Relaxed structures: Fm-3m BaS(100) on Ia-3 Lu2O3(100)

5 cells of BaS(100) on 1 of Lu2O3(100), with [031] along [001]; the film is strained by +1.4% and +1.4% in the plane and −0.2% along its normal. The learned potential PET-MAD placed the film on the substrate, for up to three pairs of terminations. DFT then relaxed up to 6 Å on each side of the interface, with the rest of the substrate held and the rest of the film rigid, and the same atoms of each slab alone.

The interface (30 Ba, 64 Lu, 96 O and 30 S atoms), relaxed in r2SCAN+rVV10:
220
Lattice="10.2395 0 0 0 10.2395 0 0 0 53.76" pbc="T T F"
O 8.641 6.395 7.059
Lu 4.771 7.437 8.265
Lu 9.754 7.615 8.266
Lu 7.916 5.096 8.515
Lu 2.535 0.127 8.601
O 1.357 8.552 8.996
O 3.85 1.578 9.235
O 6.37 6.756 9.215
O 9.248 3.618 9.274
O 3.634 6.191 9.323
O 8.786 9.011 9.349
O 4.071 9.027 9.359
O 6.956 0.855 9.487
O 6.459 3.995 9.704
O 1.242 1.13 9.796
O 9.104 6.34 9.831
Lu 7.758 2.461 10.449
Lu 5.287 0.431 10.489
Lu 5.215 5.334 10.678
Lu 2.547 7.615 10.664
Lu 7.63 7.798 10.704
Lu 10.178 9.929 10.668
Lu 2.668 2.428 10.76
Lu 10.121 4.731 10.815
O 4.031 3.875 11.722
O 1.131 6.339 11.669
O 6.14 9.032 11.716
O 9.194 1.216 11.754
O 1.256 3.55 12.047
O 6.685 6.244 12.037
O 1.57 9.105 11.977
O 3.576 1.097 12.052
O 6.373 1.624 12.124
O 8.688 4.011 12.097
O 3.877 6.683 12.139
O 8.98 8.693 12.188
Lu 7.64 0.053 12.918
Lu 2.584 5.116 12.929
Lu 4.822 2.536 13.269
Lu 9.899 2.548 13.277
Lu 0.331 7.689 13.261
Lu 5.445 7.681 13.26
Lu 7.667 5.125 13.616
Lu 2.564 10.225 13.596
O 1.23 1.562 14.402
O 6.349 3.558 14.402
O 9.01 6.682 14.402
O 3.89 8.678 14.402
O 8.678 1.11 14.522
O 3.558 4.01 14.522
O 1.562 6.229 14.522
O 6.682 9.13 14.522
O 4.01 1.23 14.854
O 9.13 3.89 14.854
O 6.229 6.349 14.854
O 1.11 9.01 14.854
Lu 0 0.339 15.852
Lu 2.56 2.56 15.852
Lu 7.68 2.56 15.852
Lu 5.12 4.78 15.852
Lu 0 5.459 15.852
Lu 2.56 7.68 15.852
Lu 7.68 7.68 15.852
Lu 5.12 9.9 15.852
O 6.229 1.23 16.85
O 1.11 3.89 16.85
O 4.01 6.349 16.85
O 9.13 9.01 16.85
O 1.562 1.11 17.182
O 6.682 4.01 17.182
O 8.678 6.229 17.182
O 3.558 9.13 17.182
O 9.01 1.562 17.303
O 3.89 3.558 17.303
O 1.23 6.682 17.303
O 6.349 8.678 17.303
Lu 7.68 0 18.073
Lu 2.56 5.12 18.073
Lu 0.339 2.56 18.412
Lu 5.459 2.56 18.412
Lu 4.78 7.68 18.412
Lu 9.9 7.68 18.412
Lu 2.56 0 18.752
Lu 7.68 5.12 18.752
O 3.89 1.562 19.522
O 9.01 3.558 19.522
O 6.349 6.682 19.522
O 1.23 8.678 19.522
O 6.682 1.11 19.642
O 1.562 4.01 19.642
O 3.558 6.229 19.642
O 8.678 9.13 19.642
O 1.11 1.23 19.974
O 6.229 3.89 19.974
O 9.13 6.349 19.974
O 4.01 9.01 19.974
Lu 5.12 0.339 20.972
Lu 2.56 2.56 20.972
Lu 7.68 2.56 20.972
Lu 0 4.78 20.972
Lu 5.12 5.459 20.972
Lu 2.56 7.68 20.972
Lu 7.68 7.68 20.972
Lu 0 9.9 20.972
O 9.13 1.23 21.97
O 4.01 3.89 21.97
O 1.11 6.349 21.97
O 6.229 9.01 21.97
O 3.558 1.11 22.302
O 8.678 4.01 22.302
O 6.682 6.229 22.302
O 1.562 9.13 22.302
O 6.349 1.562 22.422
O 1.23 3.558 22.422
O 3.89 6.682 22.422
O 9.01 8.678 22.422
Lu 7.673 0.024 23.181
Lu 2.579 5.101 23.177
Lu 4.768 2.547 23.549
Lu 9.905 2.559 23.54
Lu 0.358 7.709 23.525
Lu 5.421 7.7 23.517
Lu 7.657 5.107 23.873
Lu 2.582 10.228 23.891
O 6.334 3.567 24.594
O 1.262 1.571 24.653
O 1.599 6.248 24.69
O 9.016 6.664 24.72
O 3.883 8.663 24.679
O 6.632 9.171 24.729
O 8.682 1.128 24.758
O 3.542 3.976 24.794
O 4.046 1.204 25.123
O 9.103 3.889 25.096
O 6.21 6.369 25.066
O 1.105 9.036 25.069
Lu 0.15 5.457 25.922
Lu 7.618 7.83 25.927
Lu 0.022 0.35 26.066
Lu 7.633 2.571 26.073
Lu 5.07 4.86 26.089
Lu 2.608 2.487 26.16
Lu 2.565 7.711 26.189
Lu 5.01 9.842 26.262
O 1.158 3.891 26.93
O 8.998 9.117 26.88
O 3.881 6.259 27.129
O 6.254 1.185 27.228
O 6.612 4.017 27.289
O 1.033 6.68 27.411
O 3.443 9.139 27.449
O 1.451 1.164 27.495
O 6.392 8.59 27.471
O 8.892 1.654 27.664
O 3.804 3.493 27.775
Lu 2.322 5.254 28.247
Lu 7.739 10.048 28.177
Lu 0.337 2.583 28.518
Lu 5.556 2.743 28.544
Ba 5.378 7.393 29.459
Ba 2.011 9.546 29.464
O 0.986 4.282 29.587
S 4.812 0.775 30.36
S 8.269 8.746 30.434
S 6.441 4.295 30.612
Ba 9.677 5.876 30.65
S 2.661 6.624 30.672
S 0.506 1.589 30.972
Ba 3.082 3.427 31.064
Ba 7.722 1.482 31.244
S 9.659 5.48 33.784
Ba 4.467 0.287 33.888
Ba 6.518 4.59 33.909
Ba 2.533 6.637 33.904
Ba 8.635 8.563 33.898
Ba 0.451 2.34 34.05
S 3.475 3.439 34.028
S 5.59 7.577 34.001
S 7.559 1.415 34.112
S 1.463 9.554 34.064
S 4.524 0.377 37.145
Ba 7.596 1.401 37.145
S 0.429 2.425 37.145
Ba 3.501 3.449 37.145
S 6.572 4.473 37.145
Ba 9.644 5.497 37.145
S 2.477 6.521 37.145
Ba 5.548 7.545 37.145
S 8.62 8.568 37.145
Ba 1.453 9.592 37.145
Ba 4.524 0.377 40.331
S 7.596 1.401 40.331
Ba 0.429 2.425 40.331
S 3.501 3.449 40.331
Ba 6.572 4.473 40.331
S 9.644 5.497 40.331
Ba 2.477 6.521 40.331
S 5.548 7.545 40.331
Ba 8.62 8.568 40.331
S 1.453 9.592 40.331
S 4.524 0.377 43.532
Ba 7.6 1.401 43.526
S 0.429 2.425 43.532
Ba 3.505 3.449 43.526
S 6.572 4.473 43.532
Ba 9.648 5.497 43.526
S 2.477 6.521 43.532
Ba 5.552 7.545 43.526
S 8.62 8.569 43.532
Ba 1.457 9.593 43.526
Ba 4.527 0.385 46.641
S 7.599 1.407 46.646
Ba 0.431 2.433 46.641
S 3.504 3.455 46.646
Ba 6.575 4.481 46.641
S 9.647 5.503 46.646
Ba 2.479 6.529 46.641
S 5.551 7.551 46.646
Ba 8.623 8.577 46.641
S 1.456 9.599 46.646

The strained slab of Fm-3m BaS(100) alone (30 Ba and 30 S atoms), relaxed in r2SCAN+rVV10:
60
Lattice="10.2395 0 0 0 10.2395 0 0 0 30.24" pbc="T T F"
S 4.525 0.386 7.217
Ba 7.595 1.414 7.209
S 0.431 2.436 7.213
Ba 3.501 3.458 7.215
S 6.574 4.48 7.216
Ba 9.647 5.505 7.213
S 2.479 6.533 7.216
Ba 5.551 7.552 7.216
S 8.621 8.578 7.216
Ba 1.454 9.602 7.214
Ba 4.525 0.391 10.333
S 7.594 1.416 10.327
Ba 0.427 2.437 10.333
S 3.498 3.464 10.327
Ba 6.573 4.487 10.334
S 9.644 5.513 10.326
Ba 2.477 6.534 10.334
S 5.548 7.561 10.326
Ba 8.62 8.583 10.333
S 1.451 9.608 10.327
S 4.524 0.391 13.53
Ba 7.596 1.415 13.53
S 0.428 2.438 13.53
Ba 3.5 3.462 13.53
S 6.572 4.486 13.53
Ba 9.644 5.51 13.53
S 2.476 6.534 13.53
Ba 5.548 7.558 13.53
S 8.62 8.582 13.53
Ba 1.452 9.606 13.53
Ba 4.524 0.391 16.716
S 7.596 1.415 16.716
Ba 0.428 2.438 16.716
S 3.5 3.462 16.716
Ba 6.572 4.486 16.716
S 9.644 5.51 16.716
Ba 2.476 6.534 16.716
S 5.548 7.558 16.716
Ba 8.62 8.582 16.716
S 1.452 9.606 16.716
S 4.524 0.391 19.917
Ba 7.6 1.415 19.911
S 0.428 2.439 19.917
Ba 3.504 3.463 19.911
S 6.572 4.487 19.917
Ba 9.648 5.511 19.911
S 2.476 6.535 19.917
Ba 5.552 7.559 19.911
S 8.62 8.582 19.917
Ba 1.456 9.607 19.911
Ba 4.526 0.399 23.026
S 7.599 1.421 23.031
Ba 0.43 2.447 23.026
S 3.503 3.469 23.031
Ba 6.574 4.495 23.026
S 9.647 5.517 23.031
Ba 2.478 6.543 23.026
S 5.551 7.565 23.031
Ba 8.622 8.591 23.026
S 1.455 9.613 23.031

The interface (30 Ba, 64 Lu, 96 O and 30 S atoms), relaxed in r2SCAN+rVV10:
220
Lattice="10.2395 0 0 0 10.2395 0 0 0 53.76" pbc="T T F"
O 6.517 3.846 6.956
O 8.832 6.405 6.953
Lu 7.676 5.127 8.096
Lu 5.659 2.553 8.189
Lu 9.704 7.688 8.192
Lu 2.559 0.004 8.582
O 3.798 1.747 8.977
O 1.325 8.504 8.977
O 9.054 3.707 9.249
O 6.299 6.54 9.247
O 6.686 1.093 9.266
O 8.674 9.147 9.264
O 1.27 1.055 9.756
O 6.228 3.75 9.795
O 9.127 6.491 9.793
O 3.849 9.192 9.757
Lu 7.818 2.479 10.489
Lu 7.538 7.766 10.486
Lu 5.226 0.359 10.598
Lu 10.132 9.886 10.598
Lu 2.593 2.447 10.683
Lu 9.99 4.841 10.714
Lu 5.369 5.402 10.714
Lu 2.527 7.798 10.683
O 3.978 3.891 11.634
O 1.143 6.353 11.633
O 9.189 1.201 11.68
O 6.17 9.043 11.68
O 1.203 3.571 11.93
O 3.92 6.671 11.929
O 3.575 1.12 11.963
O 8.62 3.979 12.044
O 6.742 6.266 12.042
O 1.545 9.122 11.963
O 6.389 1.565 12.11
O 8.974 8.679 12.109
Lu 2.561 5.123 12.821
Lu 7.679 0.001 12.892
Lu 4.814 2.562 13.201
Lu 9.9 2.554 13.209
Lu 0.304 7.681 13.201
Lu 5.458 7.688 13.208
Lu 2.559 0 13.555
Lu 7.678 5.121 13.596
O 1.23 1.562 14.344
O 6.349 3.558 14.344
O 9.01 6.682 14.344
O 3.89 8.678 14.344
O 8.678 1.11 14.464
O 3.558 4.01 14.464
O 1.562 6.229 14.464
O 6.682 9.13 14.464
O 4.01 1.23 14.796
O 9.13 3.89 14.796
O 6.229 6.349 14.796
O 1.11 9.01 14.796
Lu 0 0.339 15.794
Lu 2.56 2.56 15.794
Lu 7.68 2.56 15.794
Lu 5.12 4.78 15.794
Lu 0 5.459 15.794
Lu 2.56 7.68 15.794
Lu 7.68 7.68 15.794
Lu 5.12 9.9 15.794
O 6.229 1.23 16.792
O 1.11 3.89 16.792
O 4.01 6.349 16.792
O 9.13 9.01 16.792
O 1.562 1.11 17.124
O 6.682 4.01 17.124
O 8.678 6.229 17.124
O 3.558 9.13 17.124
O 9.01 1.562 17.244
O 3.89 3.558 17.244
O 1.23 6.682 17.244
O 6.349 8.678 17.244
Lu 7.68 0 18.014
Lu 2.56 5.12 18.014
Lu 0.339 2.56 18.354
Lu 5.459 2.56 18.354
Lu 4.78 7.68 18.354
Lu 9.9 7.68 18.354
Lu 2.56 0 18.693
Lu 7.68 5.12 18.693
O 3.89 1.562 19.463
O 9.01 3.558 19.463
O 6.349 6.682 19.463
O 1.23 8.678 19.463
O 6.682 1.11 19.583
O 1.562 4.01 19.583
O 3.558 6.229 19.583
O 8.678 9.13 19.583
O 1.11 1.23 19.916
O 6.229 3.89 19.916
O 9.13 6.349 19.916
O 4.01 9.01 19.916
Lu 5.12 0.339 20.913
Lu 2.56 2.56 20.913
Lu 7.68 2.56 20.913
Lu 0 4.78 20.913
Lu 5.12 5.459 20.913
Lu 2.56 7.68 20.913
Lu 7.68 7.68 20.913
Lu 0 9.9 20.913
O 9.13 1.23 21.911
O 4.01 3.89 21.911
O 1.11 6.349 21.911
O 6.229 9.01 21.911
O 3.558 1.11 22.244
O 8.678 4.01 22.244
O 6.682 6.229 22.244
O 1.562 9.13 22.244
O 6.349 1.562 22.364
O 1.23 3.558 22.364
O 3.89 6.682 22.364
O 9.01 8.678 22.364
Lu 7.674 0.001 23.149
Lu 2.562 5.106 23.126
Lu 4.789 2.554 23.48
Lu 9.919 2.564 23.456
Lu 0.317 7.671 23.473
Lu 5.439 7.685 23.471
Lu 7.666 5.135 23.843
Lu 2.572 10.229 23.794
O 1.26 1.546 24.561
O 3.897 8.701 24.594
O 8.662 1.155 24.7
O 6.353 3.56 24.664
O 3.569 3.984 24.691
O 1.514 6.19 24.657
O 8.988 6.689 24.716
O 6.675 9.115 24.763
O 4.064 1.192 25.029
O 9.153 3.899 24.962
O 6.17 6.361 24.975
O 1.098 9.014 24.98
Lu 0.038 0.348 25.999
Lu 2.623 2.491 26.046
Lu 7.767 2.598 26.012
Lu 5.077 4.779 26.04
Lu 0.037 5.438 26.024
Lu 2.499 7.676 25.993
Lu 7.61 7.694 26.084
Lu 5.089 9.878 26.089
O 1.139 3.793 26.874
O 3.93 6.317 26.878
O 9.002 9.134 26.927
O 6.332 1.223 27.044
O 1.176 6.694 27.333
O 1.571 1.062 27.407
O 9.117 1.68 27.407
O 3.575 8.967 27.43
O 3.906 3.545 27.478
S 7.448 5.107 27.605
O 6.383 8.645 27.609
Lu 7.767 0.117 28.057
Lu 2.432 5.16 28.091
Lu 0.51 2.513 28.542
Lu 4.721 7.559 28.473
Ba 4.92 2.102 29.34
O 0.726 4.45 29.422
Ba 1.769 9.363 29.381
O 3.552 6.154 29.594
S 8.247 1.374 30.414
Ba 8.835 4.729 30.461
S 4.686 9.2 30.62
S 2.189 2.051 30.728
S 10.176 7.397 31.083
Ba 7.567 8.783 31.233
Ba 2.226 5.307 31.385
Ba 4.09 9.347 33.819
S 9.299 4.241 33.856
Ba 8.311 1.253 33.987
Ba 2.137 2.841 34.004
S 5.247 2.194 34.066
S 7.199 8.285 34.115
S 1.028 0.032 34.208
Ba 6.176 5.193 34.224
S 3.212 6.201 34.158
Ba 0.1 7.303 34.155
Ba 1.093 0.076 37.249
S 8.26 1.1 37.249
Ba 5.189 2.124 37.249
S 2.117 3.148 37.249
Ba 9.284 4.172 37.249
S 6.213 5.196 37.249
Ba 3.141 6.22 37.249
S 0.069 7.244 37.249
Ba 7.236 8.268 37.249
S 4.165 9.292 37.249
S 1.093 0.076 40.435
Ba 8.26 1.1 40.435
S 5.189 2.124 40.435
Ba 2.117 3.148 40.435
S 9.284 4.172 40.435
Ba 6.213 5.196 40.435
S 3.141 6.22 40.435
Ba 0.069 7.244 40.435
S 7.236 8.268 40.435
Ba 4.165 9.292 40.435
Ba 1.097 0.076 43.63
S 8.261 1.1 43.636
Ba 5.193 2.124 43.63
S 2.117 3.148 43.636
Ba 9.288 4.172 43.63
S 6.213 5.196 43.636
Ba 3.145 6.22 43.63
S 0.069 7.244 43.636
Ba 7.24 8.267 43.63
S 4.165 9.291 43.636
S 1.096 0.07 46.749
Ba 8.263 1.092 46.745
S 5.192 2.118 46.749
Ba 2.119 3.14 46.745
S 9.287 4.165 46.749
Ba 6.215 5.188 46.745
S 3.144 6.213 46.749
Ba 0.071 7.235 46.745
S 7.24 8.261 46.749
Ba 4.167 9.283 46.745
